Relaxed surfaces of PtAg2 (Immm)

Miller indices refer to the conventional cell with roughly a = 2.8 Å, b = 8.6 Å, c = 4.0 Å. A slab's termination, or an adsorbate's site, needn't be the most stable one. Unless it was free, the lattice is the bulk crystal's, which may come from another functional.

A (101) slab (8 Ag and 4 Pt atoms), relaxed in r2SCAN:
12
Lattice="4.9454 0 0 -2.4313 4.3065 0 0 0 21.3619" pbc="T T F"
Ag 2.522 1.495 7.138
Ag 0.062 2.931 7.138
Pt 0.07 0.121 7.302
Pt 0.81 1.388 9.539
Ag 3.281 2.805 9.518
Ag 0.829 4.236 9.518
Ag 4.056 1.293 11.844
Pt 1.582 2.709 11.823
Ag -0.868 4.168 11.844
Pt 2.322 3.977 14.059
Ag 2.331 1.166 14.224
Ag -0.13 2.603 14.224

A (101) slab with O added as an adsorbate (24 Ag, 1 O and 12 Pt atoms), relaxed in r2SCAN with the first 18 atoms held:
37
Lattice="-7.3767 4.3065 0 -0.0828 -8.6129 0 0 0 21.3619" pbc="T T F"
Ag -2.506 -7.118 5.888
Ag -4.967 -5.682 5.888
Ag -4.937 -2.812 5.888
Ag -7.398 -1.375 5.888
Ag -2.453 -1.375 5.888
Ag -7.368 1.495 5.888
Pt -7.389 -4.186 6.052
Pt -2.444 -4.186 6.052
Pt -4.875 0.121 6.052
Ag -1.747 -5.808 8.268
Ag -4.199 -4.377 8.268
Pt -6.649 -2.918 8.289
Pt -1.704 -2.918 8.289
Ag -4.178 -1.502 8.268
Ag -6.63 -0.07 8.268
Ag -1.685 -0.07 8.268
Pt -4.135 1.388 8.289
Ag -6.61 2.805 8.268
Pt -3.475 -5.914 10.55
Ag -0.98 -7.303 10.588
Ag -5.92 -4.452 10.578
Ag -0.949 -4.461 10.603
Ag -3.404 -3.026 10.578
Pt -5.867 -1.604 10.587
Pt -0.943 -1.609 10.564
Ag -3.398 -0.139 10.584
Ag -5.846 1.278 10.604
Pt -2.744 -4.648 12.772
Pt -0.227 -0.302 12.78
Ag -5.141 -3.171 12.945
Ag -2.647 -1.704 12.939
Pt -5.073 -0.356 12.861
Ag -0.289 -6.086 13.026
Ag -0.244 -3.054 12.974
Ag -2.656 1.167 12.955
Ag -5.104 2.635 12.967
O -6.476 -0.237 14.141

A (101) slab with O added as an adsorbate (24 Ag, 1 O and 12 Pt atoms), relaxed in r2SCAN with the first 18 atoms held:
37
Lattice="-7.3767 4.3065 0 -0.0828 -8.6129 0 0 0 21.3619" pbc="T T F"
Ag -2.506 -7.118 5.888
Ag -4.967 -5.682 5.888
Ag -4.937 -2.812 5.888
Ag -7.398 -1.375 5.888
Ag -2.453 -1.375 5.888
Ag -7.368 1.495 5.888
Pt -7.389 -4.186 6.052
Pt -2.444 -4.186 6.052
Pt -4.875 0.121 6.052
Ag -1.747 -5.808 8.268
Ag -4.199 -4.377 8.268
Pt -6.649 -2.918 8.289
Pt -1.704 -2.918 8.289
Ag -4.178 -1.502 8.268
Ag -6.63 -0.07 8.268
Ag -1.685 -0.07 8.268
Pt -4.135 1.388 8.289
Ag -6.61 2.805 8.268
Ag -0.987 -7.335 10.588
Pt -3.448 -5.924 10.564
Ag -5.898 -4.456 10.569
Ag -0.952 -4.453 10.58
Ag -3.411 -3.01 10.583
Pt -5.874 -1.61 10.592
Pt -0.948 -1.603 10.557
Ag -3.394 -0.139 10.628
Ag -5.837 1.275 10.586
Pt -2.719 -4.642 12.772
Pt -0.18 -0.335 12.781
Ag -5.157 -3.172 12.946
Ag -0.22 -3.137 12.933
Pt -5.301 -0.327 12.882
Ag -0.276 -6.032 12.951
Ag -2.595 -1.787 13.005
Ag -5.09 2.621 12.958
Ag -2.595 1.208 13.055
O -3.859 -0.333 14.114

A (101) slab with O added as an adsorbate (24 Ag, 1 O and 12 Pt atoms), relaxed in r2SCAN with the first 18 atoms held:
37
Lattice="-7.3767 4.3065 0 -0.0828 -8.6129 0 0 0 21.3619" pbc="T T F"
Ag -2.506 -7.118 5.888
Ag -4.967 -5.682 5.888
Ag -4.937 -2.812 5.888
Ag -7.398 -1.375 5.888
Ag -2.453 -1.375 5.888
Ag -7.368 1.495 5.888
Pt -7.389 -4.186 6.052
Pt -2.444 -4.186 6.052
Pt -4.875 0.121 6.052
Ag -1.747 -5.808 8.268
Ag -4.199 -4.377 8.268
Pt -6.649 -2.918 8.289
Pt -1.704 -2.918 8.289
Ag -4.178 -1.502 8.268
Ag -6.63 -0.07 8.268
Ag -1.685 -0.07 8.268
Pt -4.135 1.388 8.289
Ag -6.61 2.805 8.268
Ag -0.959 -7.314 10.611
Pt -3.46 -5.927 10.551
Ag -0.951 -4.464 10.588
Ag -5.898 -4.431 10.611
Ag -3.42 -3.023 10.588
Pt -5.871 -1.586 10.564
Pt -0.941 -1.613 10.553
Ag -3.382 -0.137 10.584
Ag -5.833 1.294 10.584
Pt -2.729 -4.675 12.76
Pt -0.215 -0.368 12.788
Pt -5.116 -0.293 12.834
Ag -0.22 -3.153 12.953
Ag -2.638 -1.742 12.953
Ag -2.63 1.141 12.967
Ag -5.09 2.577 12.967
Ag -0.311 -6.057 13.074
Ag -5.122 -3.248 13.074
O -5.768 -1.41 14.219

A (101) slab with OH added as an adsorbate (24 Ag, 1 H, 1 O and 12 Pt atoms), relaxed in r2SCAN with the first 18 atoms held:
38
Lattice="-7.3767 4.3065 0 -0.0828 -8.6129 0 0 0 21.3619" pbc="T T F"
Ag -2.506 -7.118 5.888
Ag -4.967 -5.682 5.888
Ag -4.937 -2.812 5.888
Ag -7.398 -1.375 5.888
Ag -2.453 -1.375 5.888
Ag -7.368 1.495 5.888
Pt -7.389 -4.186 6.052
Pt -2.444 -4.186 6.052
Pt -4.875 0.121 6.052
Ag -1.747 -5.808 8.268
Ag -4.199 -4.377 8.268
Pt -6.649 -2.918 8.289
Pt -1.704 -2.918 8.289
Ag -4.178 -1.502 8.268
Ag -6.63 -0.07 8.268
Ag -1.685 -0.07 8.268
Pt -4.135 1.388 8.289
Ag -6.61 2.805 8.268
Ag -0.969 -7.298 10.577
Pt -3.435 -5.884 10.604
Ag -5.879 -4.432 10.577
Ag -0.946 -4.42 10.613
Ag -3.383 -2.997 10.613
Pt -5.872 -1.586 10.553
Pt -0.927 -1.588 10.572
Ag -3.369 -0.125 10.581
Ag -5.829 1.311 10.581
Pt -2.712 -4.645 12.831
Pt -5.124 -0.306 12.776
Pt -0.161 -0.276 12.779
Ag -0.184 -5.989 12.947
Ag -5.125 -3.105 12.947
Ag -0.078 -3.087 13.017
Ag -2.65 -1.586 13.017
Ag -2.596 1.2 12.952
Ag -5.055 2.636 12.952
O -1.97 -3.375 14.39
H -2.143 -3.671 15.289

A (101) slab with OH added as an adsorbate (24 Ag, 1 H, 1 O and 12 Pt atoms), relaxed in r2SCAN with the first 18 atoms held:
38
Lattice="-7.3767 4.3065 0 -0.0828 -8.6129 0 0 0 21.3619" pbc="T T F"
Ag -2.506 -7.118 5.888
Ag -4.967 -5.682 5.888
Ag -4.937 -2.812 5.888
Ag -7.398 -1.375 5.888
Ag -2.453 -1.375 5.888
Ag -7.368 1.495 5.888
Pt -7.389 -4.186 6.052
Pt -2.444 -4.186 6.052
Pt -4.875 0.121 6.052
Ag -1.747 -5.808 8.268
Ag -4.199 -4.377 8.268
Pt -6.649 -2.918 8.289
Pt -1.704 -2.918 8.289
Ag -4.178 -1.502 8.268
Ag -6.63 -0.07 8.268
Ag -1.685 -0.07 8.268
Pt -4.135 1.388 8.289
Ag -6.61 2.805 8.268
Ag -0.975 -7.331 10.573
Pt -3.451 -5.913 10.55
Ag -5.892 -4.433 10.593
Ag -0.961 -4.438 10.578
Ag -3.42 -3.013 10.596
Pt -5.886 -1.578 10.572
Pt -0.934 -1.596 10.554
Ag -3.393 -0.146 10.598
Ag -5.823 1.267 10.622
Pt -2.707 -4.658 12.784
Pt -0.19 -0.34 12.79
Ag -0.24 -6.021 12.919
Pt -5.157 -0.308 12.857
Ag -5.148 -3.199 13.014
Ag -0.193 -3.143 12.958
Ag -2.59 -1.731 12.955
Ag -2.602 1.157 12.965
Ag -5.07 2.594 12.962
O -4.702 -1.361 14.577
H -5.415 -1.258 15.219
